Relaxed surfaces of Fe2NiCoP8 (P1)

Miller indices refer to the conventional cell with roughly a = 5.6 Å, b = 5.6 Å, c = 5.6 Å, alpha = 90.0°, beta = 118.2°, gamma = 90.0°. A slab's termination, or an adsorbate's site, needn't be the most stable one. Unless it was free, the lattice is the bulk crystal's, which may come from another functional.

A (100) slab (2 Co, 4 Fe, 2 Ni and 16 P atoms), relaxed in r2SCAN with the first 12 atoms held:
24
Lattice="5.5799 0 0 0.0109 5.6276 0 0 0 22.5816" pbc="T T F"
P 3.532 0.086 9.573
P 4.877 2.877 9.711
Fe 5.579 0.832 9.944
Co 2.806 3.617 10.086
P 2.043 1.488 10.463
P 0.714 4.392 10.528
P 4.861 1.282 12.053
P 3.488 4.101 12.151
Fe 2.786 2.015 12.525
Ni 0.01 4.802 12.667
P 0.737 2.677 13.009
P 2.111 5.596 13.026
P 3.534 1.38 7.176
P 4.859 4.212 7.324
Ni 5.569 2.189 7.709
Fe 2.88 5.003 7.668
P 2.123 2.944 7.825
P 0.776 0.112 7.868
P 3.563 2.664 14.738
Co 2.771 0.603 14.925
Fe 0.087 3.401 14.934
P 4.876 5.466 14.865
P 2.072 4.212 15.303
P 0.765 1.407 15.383

A (100) slab (2 Co, 4 Fe, 2 Ni and 16 P atoms, net moment 0.6 μB), relaxed in r2SCAN with the first 12 atoms held:
24
Lattice="5.5799 0 0 0.0109 5.6276 0 0 0 22.5816" pbc="T T F"
P 3.534 1.38 5.926
P 4.859 4.212 6.074
Fe 2.88 5.003 6.418
Ni 5.569 2.189 6.459
P 0.776 0.112 6.618
P 2.123 2.944 6.575
P 3.532 0.086 8.323
P 4.877 2.877 8.461
Fe 5.579 0.832 8.694
Co 2.806 3.617 8.836
P 2.043 1.488 9.213
P 0.714 4.392 9.278
P 4.833 1.523 10.749
P 3.466 4.283 10.823
Fe 2.771 2.232 11.163
Ni 5.548 5.058 11.261
P 2.059 0.176 11.639
P 0.727 2.918 11.688
P 3.521 2.919 13.393
P 4.826 0.11 13.5
Co 2.728 0.863 13.521
Fe 0.043 3.667 13.589
P 2.031 4.476 13.95
P 0.722 1.66 14.044

A (100) slab (2 Co, 4 Fe, 2 Ni and 16 P atoms, net moment 0.6 μB), relaxed in r2SCAN with the first 12 atoms held:
24
Lattice="5.5799 0 0 0.0109 5.6276 0 0 0 22.5816" pbc="T T F"
P 0.765 1.407 5.949
P 2.072 4.212 6.029
Co 2.771 0.603 6.407
Fe 0.087 3.401 6.398
P 4.876 5.466 6.467
P 3.563 2.664 6.593
P 0.737 2.677 8.323
P 2.111 5.596 8.306
Ni 0.01 4.802 8.665
Fe 2.786 2.015 8.806
P 3.488 4.101 9.181
P 4.861 1.282 9.278
P 2.074 1.296 10.789
P 0.743 4.149 10.766
Co 2.807 3.375 11.127
Fe 0.028 0.574 11.214
P 4.874 2.665 11.586
P 3.56 5.477 11.624
P 0.8 5.441 13.327
P 2.139 2.654 13.437
Ni 0.009 1.886 13.532
Fe 2.89 4.715 13.504
P 4.878 3.925 13.908
P 3.553 1.08 14.059

A (100) slab with H added as an adsorbate (4 Co, 8 Fe, 1 H, 4 Ni and 32 P atoms, net moment 1.3 μB), relaxed in r2SCAN with the first 24 atoms held:
49
Lattice="-5.569 5.6276 0 -5.5907 -5.6276 0 0 0 22.5816" pbc="T T F"
P -4.826 -4.221 5.949
P -4.815 1.407 5.949
P -9.099 -1.416 6.029
P -3.519 -1.416 6.029
Fe -5.504 -2.227 6.398
Co -8.388 0.603 6.407
Co -2.809 0.603 6.407
Fe -5.493 3.401 6.398
P -6.295 -0.162 6.467
P -0.715 -0.162 6.467
P -7.608 -2.963 6.593
P -7.597 2.664 6.593
P -4.854 -2.951 8.323
P -9.059 -0.032 8.306
P -3.479 -0.032 8.306
P -4.843 2.677 8.323
Ni -5.581 -0.825 8.665
Ni -5.57 4.802 8.665
Fe -8.374 2.015 8.806
Fe -2.794 2.015 8.806
P -7.682 -1.527 9.181
P -2.102 -1.527 9.181
P -6.31 -4.346 9.278
P -6.299 1.282 9.278
P -4.86 -1.473 10.77
P -9.083 1.293 10.794
P -3.514 1.298 10.776
P -4.843 4.153 10.761
Co -8.365 -2.251 11.139
Fe -5.556 -5.046 11.216
Co -2.79 -2.248 11.169
Fe -5.559 0.581 11.22
P -6.3 -2.967 11.578
P -7.611 -0.174 11.601
P -2.023 -0.125 11.611
P -6.282 2.674 11.587
P -3.475 -2.884 13.387
P -10.37 -0.128 13.36
P -4.793 -0.126 13.369
P -3.44 2.702 13.404
Ni -5.586 -3.676 13.541
Fe -8.282 -0.865 13.539
Fe -2.695 -0.85 13.479
Ni -5.559 1.952 13.552
P -6.282 3.984 13.913
P -6.291 -1.634 13.966
P -2.03 1.118 14.052
P -7.597 1.192 14.118
H -7.879 1.349 15.504

A (100) slab with H added as an adsorbate (4 Co, 8 Fe, 1 H, 4 Ni and 32 P atoms, net moment 0.4 μB), relaxed in r2SCAN with the first 24 atoms held:
49
Lattice="-5.569 5.6276 0 -5.5907 -5.6276 0 0 0 22.5816" pbc="T T F"
P -7.626 1.38 5.926
P -2.046 1.38 5.926
P -6.312 -1.416 6.074
P -6.301 4.212 6.074
Fe -8.29 -0.625 6.418
Fe -2.71 -0.625 6.418
Ni -5.602 -3.438 6.459
Ni -5.591 2.189 6.459
P -3.468 -2.684 6.575
P -10.384 0.112 6.618
P -4.804 0.112 6.618
P -3.457 2.944 6.575
P -7.627 0.086 8.323
P -2.047 0.086 8.323
P -6.293 -2.751 8.461
P -6.283 2.877 8.461
Fe -5.592 -4.795 8.694
Fe -5.581 0.832 8.694
Co -8.365 -2.01 8.836
Co -2.785 -2.01 8.836
P -9.117 1.488 9.213
P -3.537 1.488 9.213
P -4.877 -1.235 9.278
P -4.866 4.392 9.278
P -6.32 1.516 10.738
P -6.331 -4.119 10.759
P -7.701 -1.349 10.836
P -2.121 -1.349 10.822
Fe -8.383 2.228 11.161
Fe -2.805 2.227 11.182
Ni -5.619 -0.582 11.269
Ni -5.603 5.036 11.295
P -9.092 0.185 11.619
P -3.522 0.165 11.647
P -4.855 -2.719 11.692
P -4.856 2.906 11.685
P -7.651 -2.766 13.385
P -7.63 2.886 13.354
P -6.342 0.068 13.523
P -0.745 0.051 13.519
Co -8.432 0.83 13.52
Co -2.853 0.813 13.536
Fe -5.546 -2.002 13.617
Fe -5.553 3.606 13.558
P -3.555 -1.2 13.969
P -4.864 1.633 14.031
P -4.856 -4.028 14.066
P -9.126 -1.242 14.091
H -8.82 -1.302 15.478

A (100) slab with O added as an adsorbate (4 Co, 8 Fe, 4 Ni, 1 O and 32 P atoms, net moment 2.7 μB), relaxed in r2SCAN with the first 24 atoms held:
49
Lattice="-5.569 5.6276 0 -5.5907 -5.6276 0 0 0 22.5816" pbc="T T F"
P -4.826 -4.221 5.949
P -4.815 1.407 5.949
P -9.099 -1.416 6.029
P -3.519 -1.416 6.029
Fe -5.504 -2.227 6.398
Co -8.388 0.603 6.407
Co -2.809 0.603 6.407
Fe -5.493 3.401 6.398
P -6.295 -0.162 6.467
P -0.715 -0.162 6.467
P -7.608 -2.963 6.593
P -7.597 2.664 6.593
P -4.854 -2.951 8.323
P -9.059 -0.032 8.306
P -3.479 -0.032 8.306
P -4.843 2.677 8.323
Ni -5.581 -0.825 8.665
Ni -5.57 4.802 8.665
Fe -8.374 2.015 8.806
Fe -2.794 2.015 8.806
P -7.682 -1.527 9.181
P -2.102 -1.527 9.181
P -6.31 -4.346 9.278
P -6.299 1.282 9.278
P -4.85 -1.492 10.772
P -9.089 1.284 10.777
P -3.505 1.274 10.774
P -4.844 4.136 10.753
Co -2.783 -2.258 11.148
Fe -5.562 -5.067 11.203
Co -8.369 -2.274 11.16
Fe -5.551 0.558 11.193
P -6.289 -2.976 11.599
P -7.606 -0.151 11.605
P -2.028 -0.17 11.615
P -6.288 2.648 11.575
P -10.356 -0.189 13.328
P -4.796 -0.204 13.274
P -3.47 2.694 13.379
P -3.445 -2.96 13.495
Fe -8.265 -0.901 13.469
Fe -2.698 -0.921 13.507
Ni -5.561 1.875 13.521
Ni -5.557 -3.742 13.563
P -6.282 -1.699 13.903
P -6.251 3.91 13.876
P -2.001 1.125 14.021
P -7.598 1.057 14.072
O -2.558 0.276 15.189

A (100) slab with O added as an adsorbate (4 Co, 8 Fe, 4 Ni, 1 O and 32 P atoms, net moment 1 μB), relaxed in r2SCAN with the first 24 atoms held:
49
Lattice="-5.569 5.6276 0 -5.5907 -5.6276 0 0 0 22.5816" pbc="T T F"
P -7.626 1.38 5.926
P -2.046 1.38 5.926
P -6.312 -1.416 6.074
P -6.301 4.212 6.074
Fe -8.29 -0.625 6.418
Fe -2.71 -0.625 6.418
Ni -5.602 -3.438 6.459
Ni -5.591 2.189 6.459
P -3.468 -2.684 6.575
P -10.384 0.112 6.618
P -4.804 0.112 6.618
P -3.457 2.944 6.575
P -7.627 0.086 8.323
P -2.047 0.086 8.323
P -6.293 -2.751 8.461
P -6.283 2.877 8.461
Fe -5.592 -4.795 8.694
Fe -5.581 0.832 8.694
Co -8.365 -2.01 8.836
Co -2.785 -2.01 8.836
P -9.117 1.488 9.213
P -3.537 1.488 9.213
P -4.877 -1.235 9.278
P -4.866 4.392 9.278
P -6.323 1.504 10.745
P -6.331 -4.105 10.751
P -7.7 -1.352 10.82
P -2.124 -1.354 10.818
Fe -8.385 2.22 11.171
Fe -2.805 2.226 11.166
Ni -5.619 -0.589 11.284
Ni -5.61 5.055 11.283
P -9.09 0.166 11.637
P -3.521 0.163 11.647
P -4.862 -2.701 11.682
P -4.852 2.901 11.679
P -7.669 -2.732 13.333
P -7.63 2.889 13.39
P -0.781 0.035 13.473
P -6.314 0.073 13.543
Co -8.41 0.817 13.543
Co -2.839 0.836 13.527
Fe -5.523 3.623 13.586
Fe -5.541 -2.01 13.684
P -4.831 -4.103 14.049
P -9.126 -1.192 13.96
P -3.505 -1.165 13.973
P -4.846 1.631 14.066
O -5.344 -3.229 15.232

A (100) slab with O added as an adsorbate (4 Co, 8 Fe, 4 Ni, 1 O and 32 P atoms, net moment 1 μB), relaxed in r2SCAN with the first 24 atoms held:
49
Lattice="-5.569 5.6276 0 -5.5907 -5.6276 0 0 0 22.5816" pbc="T T F"
P -7.626 1.38 5.926
P -2.046 1.38 5.926
P -6.312 -1.416 6.074
P -6.301 4.212 6.074
Fe -8.29 -0.625 6.418
Fe -2.71 -0.625 6.418
Ni -5.602 -3.438 6.459
Ni -5.591 2.189 6.459
P -3.468 -2.684 6.575
P -10.384 0.112 6.618
P -4.804 0.112 6.618
P -3.457 2.944 6.575
P -7.627 0.086 8.323
P -2.047 0.086 8.323
P -6.293 -2.751 8.461
P -6.283 2.877 8.461
Fe -5.592 -4.795 8.694
Fe -5.581 0.832 8.694
Co -8.365 -2.01 8.836
Co -2.785 -2.01 8.836
P -9.117 1.488 9.213
P -3.537 1.488 9.213
P -4.877 -1.235 9.278
P -4.866 4.392 9.278
P -6.337 -4.095 10.739
P -6.327 1.528 10.745
P -7.705 -1.331 10.816
P -2.125 -1.342 10.82
Fe -8.391 2.227 11.179
Fe -2.808 2.248 11.177
Ni -5.618 -0.558 11.255
Ni -5.612 5.063 11.265
P -9.097 0.178 11.638
P -3.516 0.181 11.634
P -4.862 -2.703 11.678
P -4.863 2.93 11.679
P -7.622 -2.713 13.35
P -6.307 0.145 13.421
P -7.631 2.927 13.418
P -0.745 0.123 13.481
Co -8.419 0.897 13.523
Co -2.849 0.875 13.509
Fe -5.547 -1.93 13.555
Fe -5.549 3.67 13.56
P -4.891 -3.925 14.012
P -9.151 -1.228 13.997
P -3.56 -1.134 13.956
P -4.857 1.687 14.048
O -8.621 -0.319 15.138
